Hexagonal Mg3Y3CuGe2 from first principles

The starting structure is a guess, made by putting other elements into another crystal's structure, and relaxing or resizing it with learned potentials.

The geometry is from r2SCAN (our DFT code, 500 eV cutoff) under symmetry constraints. Single-point runs followed with the hybrid HSE06 (our DFT code). Values from PBEsol (our DFT code) and the machine-learned potential PET-MAD-S 1.6 follow a separate relaxation.

Computing times, on virtual CPUs of a shared AMD EPYC server
Method | k-points | One run
r2SCAN (our DFT code) | 6×6×8 | 75 s on 1 CPU
r2SCAN (VASP) | 6×6×8 | not given
PBEsol (our DFT code) | 6×6×8 | 51 s on 1 CPU
MS-PBEl (VASP) | 6×6×8 | not given
r2SCAN+D3(BJ) (our DFT code) | 6×6×8 | 49 s on 1 CPU
HSE06 (our DFT code) | 6×6×8 | 70 s on 8 CPUs
PET-MAD-S 1.6 | n/a | under 1 s on 1 CPU
One run is the wall time to compute the 9-atom cell from scratch, at fixed geometry with those k-points, plus any analysis of its bands, orbitals and charges, which differs between methods.

HSE06 tends to make a metal's bands too wide and its moments too large, so a GGA is often nearer to measurement. The density of states is a broadened average over interpolated bands, and can be 20% or more from the value at the Fermi level itself.

Property | Method and value
Formation energy (eV/atom) | r2SCAN gives −0.659, PBEsol gives −0.617, PET-MAD-S 1.6 gives −0.658
Volume per atom (Å³) | r2SCAN gives 21.48, PBEsol gives 20.92, PET-MAD-S 1.6 gives 21.62
Bulk modulus (GPa) | PBEsol gives 73, PET-MAD-S 1.6 gives 65
Density of states at E_F (states/eV per atom) | r2SCAN gives 0.24, HSE06 gives 0.17, PBEsol gives 0.29
Shear modulus (GPa) | PBEsol gives 53, PET-MAD-S 1.6 gives 50
Debye temperature from elasticity (K) | PBEsol gives 393, PET-MAD-S 1.6 gives 386

It has no band gap in r2SCAN, and the states at the Fermi level are mainly Y d. It has none in HSE06 either. With 7×7×11 k-points in place of 6×6×8, r2SCAN gives a density of states at E_F of 0.27 states/eV per atom.

At 0 K, PBEsol finds no imaginary vibration at the zone centre.

The crystal is hexagonal (P-62m). Its primitive cell in POSCAR format:
Mg3Y3CuGe2
1.0
7.2199 0 0
-3.61 6.2527 0
0 0 4.2825
Mg Cu Ge Y
3 1 2 3
Direct
0.7593 0 0.5
0.2407 0.2407 0.5
0 0.7593 0.5
0 0 0
0.3333 0.6667 0.5
0.6667 0.3333 0.5
0.4137 0 0
0.5863 0.5863 0
0 0.4137 0